Relaxed crystal structures

CaCu5Al7 (Imm2), relaxed in r2SCAN:
{"group": "Imm2", "cell": {"a": 5.077, "b": 8.697, "c": 8.642}, "sites": [["Ca", "2a", 0, 0, 0], ["Cu", "2b", 0, 0.5, 0.2738], ["Cu", "8e", 0.2485, 0.2523, 0.75], ["Al", "2a", 0, 0, 0.3515], ["Al", "2a", 0, 0, 0.656], ["Al", "2b", 0, 0.5, 0.7302], ["Al", "4d", 0, 0.2882, 0.4947], ["Al", "4d", 0, 0.3486, 0.0101]]}

Cu2Al (P6122), relaxed in r2SCAN:
{"group": "P6_122", "cell": {"a": 4.484, "c": 12.723}, "sites": [["Al", "6a", 0.3709, 0, 0], ["Cu", "12c", 0.6972, 0.6682, -0.0016]]}

Cu3Al2 (I4/mmm), relaxed in r2SCAN:
{"group": "I4/mmm", "cell": {"a": 2.998, "c": 13.919}, "sites": [["Cu", "2a", 0, 0, 0], ["Cu", "4e", 0, 0, 0.2018], ["Al", "4e", 0, 0, 0.3953]]}

Cu3Al2 (Cmcm), relaxed in r2SCAN:
{"group": "Cmcm", "cell": {"a": 13.349, "b": 4.451, "c": 4.223}, "sites": [["Cu", "4c", 0, 0.1853, 0.25], ["Cu", "8g", 0.201, 0.1871, 0.25], ["Al", "8g", 0.1046, 0.6981, 0.25]]}

Cu4Al3 (Cmcm), relaxed in r2SCAN:
{"group": "Cmcm", "cell": {"a": 18.841, "b": 4.457, "c": 4.221}, "sites": [["Al", "4c", 0, 0.7002, 0.25], ["Cu", "8g", 0.073, 0.1856, 0.25], ["Al", "8g", 0.1475, 0.6975, 0.25], ["Cu", "8g", 0.2152, 0.1866, 0.25]]}

CuAl (Pmma), relaxed in r2SCAN:
{"group": "Pmma", "cell": {"a": 4.279, "b": 2.718, "c": 4.453}, "sites": [["Cu", "2e", 0.25, 0, 0.184], ["Al", "2f", 0.25, 0.5, 0.696]]}

CuAl (Pmma), relaxed in r2SCAN:
{"group": "Pmma", "cell": {"a": 8.613, "b": 2.716, "c": 4.44}, "sites": [["Cu", "2a", 0, 0, 0], ["Cu", "2e", 0.25, 0, 0.3759], ["Al", "2d", 0, 0.5, 0.5], ["Al", "2f", 0.25, 0.5, 0.8881]]}

CuAl (Pnma), relaxed in r2SCAN:
{"group": "Pbnm", "cell": {"a": 5.075, "b": 5.141, "c": 4.065}, "sites": [["Cu", "4c", 0.147, 0.9576, 0.25], ["Al", "4c", 0.634, 0.8536, 0.25]]}

NiAl (Pnma), relaxed in r2SCAN:
{"group": "Pbnm", "cell": {"a": 4.952, "b": 4.664, "c": 4.117}, "sites": [["Ni", "4c", 0.1304, 0.9052, 0.25], ["Al", "4c", 0.6234, 0.8764, 0.25]]}

CuAl (P2/m), relaxed in r2SCAN:
{"group": "P2/m", "cell": {"a": 4.456, "b": 2.739, "c": 10.739, "beta": 98.25}, "sites": [["Cu", "1a", 0, 0, 0], ["Cu", "2m", 0.7041, 0, 0.1993], ["Cu", "2m", 0.1496, 0, 0.4013], ["Al", "1e", 0.5, 0.5, 0], ["Al", "2n", 0.1911, 0.5, 0.2021], ["Al", "2n", 0.6608, 0.5, 0.3992]]}

CuAl (P213), relaxed in r2SCAN:
{"group": "P2_13", "cell": {"a": 4.738}, "sites": [["Cu", "4a", 0.1493, 0.1493, 0.1493], ["Al", "4a", 0.8495, 0.8495, 0.8495]]}
